Trigonal TlRhF6 from first principles

This crystal was built from InRhF6 (R-3; itself a constructed crystal) by replacing In by Tl.

We optimised the atoms and lattice with plane-wave r2SCAN, keeping the symmetry. For comparison we relaxed it with the hybrid HSE06, PBEsol and the machine-learned potential PET-MAD-S 1.6+D3(BJ).

Computing times, on virtual CPUs of a shared AMD EPYC server
Method | k-points | One run
r2SCAN | 6×6×6 | 28 s on 1 CPU
PBEsol | 6×6×6 | 16 s on 1 CPU
r2SCAN+SOC | 6×6×6 | 45 s on 1 CPU
r2SCAN0 | 3×3×3 | 25 s on 1 CPU
HSE06 | 3×3×3 | 21 s on 1 CPU
PET-MAD-S 1.6+D3(BJ) | n/a | under 1 s on 1 CPU
PBEsol+DMFT (w2dynamics) | 8×8×8 | not given
One run is the wall time to compute the 8-atom cell from scratch, at fixed geometry with those k-points, plus any analysis of its bands, orbitals and charges, which differs between methods. Semilocal runs correct the energies, forces and stresses of r2SCAN0 and HSE06 for a coarse k-mesh, and a single run's time leaves them out. DMFT's k-points and times are for primitive cells, which can have fewer atoms, and one run covers its bands and all the iterations of its loop.

Spin-orbit coupling is left out of the properties listed below, though the crystal holds Tl. The HSE06 k-mesh is coarse, which can put its gap about 0.05 eV off.

Band gap (eV): r2SCAN gives 1.41, HSE06 gives 2.93, PBEsol gives 0.55
Formation energy (eV/atom): r2SCAN gives −1.891, HSE06 gives −1.830, PBEsol gives −1.650, PET-MAD-S 1.6+D3(BJ) gives −1.920
Volume per atom (Å³): r2SCAN gives 13.52, HSE06 gives 14.21, PBEsol gives 13.73, PET-MAD-S 1.6+D3(BJ) gives 13.16
Mean static permittivity: r2SCAN gives 7.4
Bulk modulus (GPa): HSE06 gives 30, PBEsol gives 35, PET-MAD-S 1.6+D3(BJ) gives 52
Harmonic-mean electron mass (m_e): r2SCAN gives 0.835, HSE06 gives 1.267, PBEsol gives 0.984
Mean electronic permittivity: r2SCAN gives 4.07

In r2SCAN the valence edge is mainly Rh d and F p; the conduction edge is mainly Tl s and F p. r2SCAN0 typically makes a semiconductor's gap 0.7 eV too wide. The hybrid r2SCAN0 in a DFT program disagrees on the band gap, giving 4.47 eV. Dynamical mean-field theory (PBEsol+DMFT in w2dynamics; U = 4.5 eV and J = 0.67 eV on Rh d; a static U of 12 eV on F p) describes the paramagnet at 600 K. Such results depend on U and J, and a gap is typically 0.6 eV off. The paramagnet is an insulator, whose states are 87% Rh d just below the gap and 32% just above. It has a gap of about 2.4 eV and no large unscreened d moment.

At 0 K, r2SCAN finds no imaginary vibration at the zone centre.

The crystal is trigonal, R-3 (No. 148, hexagonal axes), with a = 5.080 Å, c = 14.520 Å. Its sites are F 18f (0.0253, 0.3461, 0.2462); Rh 3b (0, 0, 1/2); Tl 3a (0, 0, 0). Tl has 6 F at 2.19 Å; Rh has 6 F at 1.97 Å.